Relaxed surfaces of Ga2TeS2 (Cc)

Miller indices refer to the conventional cell with roughly a = 6.6 Å, b = 11.5 Å, c = 6.6 Å, beta = 109.3°. A slab's termination, or an adsorbate's site, needn't be the most stable one. Unless it was free, the lattice is the bulk crystal's, which may come from another functional.

A (130) slab (16 Ga, 16 S and 8 Te atoms), relaxed in r2SCAN+rVV10 with the first 15 atoms held:
40
Lattice="6.4856 0 0 -3.1357 11.211 0 0 0 27.7343" pbc="T T F"
Ga 1.128 3.262 11.802
Ga 2.24 6.997 11.879
S 3.309 2.525 12.213
Te -1.216 10.186 12.192
S 4.426 6.311 12.305
Ga 4.366 4.218 13.443
Ga -0.998 8.025 13.476
Te 2.027 11.164 13.789
S 0.067 3.527 13.86
S 1.183 7.324 13.946
Ga 2.245 9.039 15.131
Ga 0.006 1.562 15.208
Te 3.036 4.752 15.521
S -2.06 8.302 15.542
S 2.193 0.877 15.635
Te -3.073 11.126 7.119
Te 3.183 3.445 8.112
Ga 1.585 1.426 8.555
S -1.005 7.959 8.809
Ga 3.744 9.29 8.846
S 3.467 0.209 9.145
Ga 4.338 2.165 10.035
Ga 0.079 9.389 10.163
S 0.096 1.663 10.515
Te 0.865 5.415 10.491
S 2.288 8.957 10.62
Ga 3.361 2.547 16.76
Ga -1.032 10.032 16.763
Te -0.383 5.642 17.149
S 1.134 9.27 17.209
S 5.559 1.905 17.268
Ga 0.315 3.544 18.53
Ga 0.946 7.352 18.61
S 2.553 3.072 18.864
Te -2.345 10.621 18.901
Ga 4.205 4.876 19.078
S 2.988 6.72 19.687
Ga -1.898 8.337 19.751
S -0.853 3.809 20.413
S -0.004 7.734 20.612

A (021) slab (12 Ga, 12 S and 6 Te atoms), relaxed in r2SCAN+rVV10 with the first 10 atoms held:
30
Lattice="6.753 0 0 1.2317 8.4714 0 0 0 26.2301" pbc="T T F"
S 3.411 3.668 11.362
Ga 5.676 4.28 11.777
Te 2.263 7.072 11.773
Te 6.711 2.106 12.536
Ga 4.563 7.798 12.515
Ga 2.259 2.879 13.228
S 5.715 5.968 13.384
Ga 1.227 6.41 13.978
S 3.405 1.039 14.106
S 2.333 4.544 14.869
S 7.076 7.539 7.421
Te 5.082 2.609 7.846
Te 3.61 5.727 8.128
Ga 2.239 7.781 8.481
S 1.744 1.498 8.687
Ga 5.814 6.638 8.992
Ga 6.834 2.647 9.688
Ga 3.692 1.875 9.826
S 7.043 4.953 10.117
S 5.783 8.384 10.672
S 1.23 8.102 15.502
Te 5.684 3.251 15.878
Ga 2.216 0.151 16.022
Ga 1.221 3.868 16.876
Te 4.56 6.554 16.899
Ga 6.951 7.215 17.549
S 2.331 1.9 17.57
Ga 4.656 1.822 17.651
S 1.351 5.473 18.388
S 5.745 0.505 18.986

A (111) slab (12 Ga, 12 S and 6 Te atoms), relaxed in r2SCAN+rVV10 with the first 14 atoms held:
30
Lattice="6.7604 0 0 2.3163 9.843 0 0 0 26.0362" pbc="T T F"
Te 7.057 1.713 10.768
S 4.8 6.487 11.052
Ga 7.027 6.038 11.63
Ga 2.59 1.162 11.667
Te 8.286 8.193 12.005
S 3.713 3.124 12.289
Ga 5.938 2.642 12.83
S 7.002 4.613 13.474
S 4.892 9.585 13.514
Ga 7.108 9.095 14.046
Te 3.684 6.295 14.406
S 5.871 1.226 14.69
Ga 1.337 0.777 15.268
Ga 5.977 5.744 15.305
Te 5.964 6.617 7.442
Te 4.933 4.121 8.064
S 2.781 8.412 8.261
Ga 8.233 6.774 8.731
Ga 4.718 8.134 9.411
S 3.528 0.152 9.812
S 1.524 4.903 9.96
Ga 3.816 4.526 10.42
S 7.078 7.741 15.898
Te 2.928 2.668 16.014
Ga 2.609 7.428 16.421
S 3.514 9.327 17.106
Ga 1.611 4.38 17.214
S 6.131 4.48 17.183
S 2.588 6.069 18.299
Ga 5.241 6.699 18.582
